Relaxed structures: P-6m2 NbN(10-10) on R-3m RbNdSe2(10-14)

10 cells of NbN(10-10) on 2 of RbNdSe2(10-14), with [1-21-9] along [1-210]; the film is strained by +1.0% and −4.7% in the plane and +1.0% along its normal. The learned potential PET-MAD placed the film on the substrate, for up to three pairs of terminations. DFT then relaxed up to 6 Å on each side of the interface, with the rest of the substrate held and the rest of the film rigid, and the same atoms of each slab alone.

The strained slab of P-6m2 NbN(10-10) alone (50 N and 50 Nb atoms), relaxed in r2SCAN+rVV10:
100
Lattice="8.6877 0 0 0 9.3783 0 0 0 25.6" pbc="T T F"
N 2.946 0.505 7.298
N 0.34 1.443 7.298
N 6.421 2.381 7.298
N 3.815 3.319 7.297
N 1.209 4.256 7.297
N 7.29 5.194 7.298
N 4.684 6.132 7.297
N 2.077 7.07 7.297
N 8.159 8.008 7.298
N 5.553 8.945 7.297
Nb 7.29 0.506 7.927
Nb 4.684 1.444 7.927
Nb 2.078 2.382 7.927
Nb 8.159 3.32 7.927
Nb 5.553 4.257 7.927
Nb 2.946 5.195 7.927
Nb 0.34 6.133 7.927
Nb 6.421 7.071 7.927
Nb 3.815 8.009 7.927
Nb 1.209 8.946 7.927
N 8.594 0.038 9.684
N 5.988 0.976 9.684
N 3.382 1.914 9.684
N 0.775 2.852 9.683
N 6.857 3.79 9.684
N 4.251 4.728 9.683
N 1.644 5.665 9.683
N 7.726 6.603 9.683
N 5.119 7.541 9.684
N 2.513 8.479 9.684
Nb 4.25 0.038 10.552
Nb 1.644 0.976 10.552
Nb 7.726 1.914 10.552
Nb 5.119 2.852 10.552
Nb 2.513 3.789 10.552
Nb 8.594 4.727 10.552
Nb 5.988 5.665 10.552
Nb 3.382 6.603 10.552
Nb 0.775 7.541 10.552
Nb 6.857 8.479 10.552
N 2.949 0.51 12.277
N 0.342 1.448 12.277
N 6.424 2.386 12.277
N 3.817 3.323 12.277
N 1.211 4.261 12.277
N 7.293 5.199 12.277
N 4.686 6.137 12.277
N 2.08 7.075 12.277
N 8.161 8.013 12.277
N 5.555 8.95 12.277
Nb 7.291 0.509 13.145
Nb 4.685 1.447 13.145
Nb 2.079 2.384 13.145
Nb 8.16 3.322 13.145
Nb 5.554 4.26 13.145
Nb 2.948 5.198 13.145
Nb 0.341 6.136 13.145
Nb 6.423 7.074 13.145
Nb 3.816 8.011 13.145
Nb 1.21 8.949 13.145
N 8.593 0.04 14.862
N 5.987 0.978 14.862
N 3.381 1.916 14.862
N 0.774 2.854 14.862
N 6.856 3.792 14.862
N 4.25 4.729 14.862
N 1.643 5.667 14.862
N 7.725 6.605 14.862
N 5.118 7.543 14.862
N 2.512 8.481 14.862
Nb 4.25 0.04 15.733
Nb 1.643 0.978 15.733
Nb 7.725 1.916 15.733
Nb 5.118 2.853 15.733
Nb 2.512 3.791 15.733
Nb 8.594 4.729 15.733
Nb 5.987 5.667 15.733
Nb 3.381 6.605 15.733
Nb 0.775 7.543 15.733
Nb 6.856 8.48 15.733
N 2.946 0.51 17.427
N 0.339 1.447 17.427
N 6.421 2.385 17.427
N 3.814 3.323 17.427
N 1.208 4.261 17.427
N 7.289 5.199 17.427
N 4.683 6.137 17.427
N 2.077 7.074 17.427
N 8.158 8.012 17.427
N 5.552 8.95 17.427
Nb 7.291 0.509 18.301
Nb 4.684 1.447 18.301
Nb 2.078 2.385 18.301
Nb 8.159 3.323 18.301
Nb 5.553 4.261 18.301
Nb 2.947 5.199 18.301
Nb 0.34 6.136 18.301
Nb 6.422 7.074 18.301
Nb 3.816 8.012 18.301
Nb 1.209 8.95 18.301
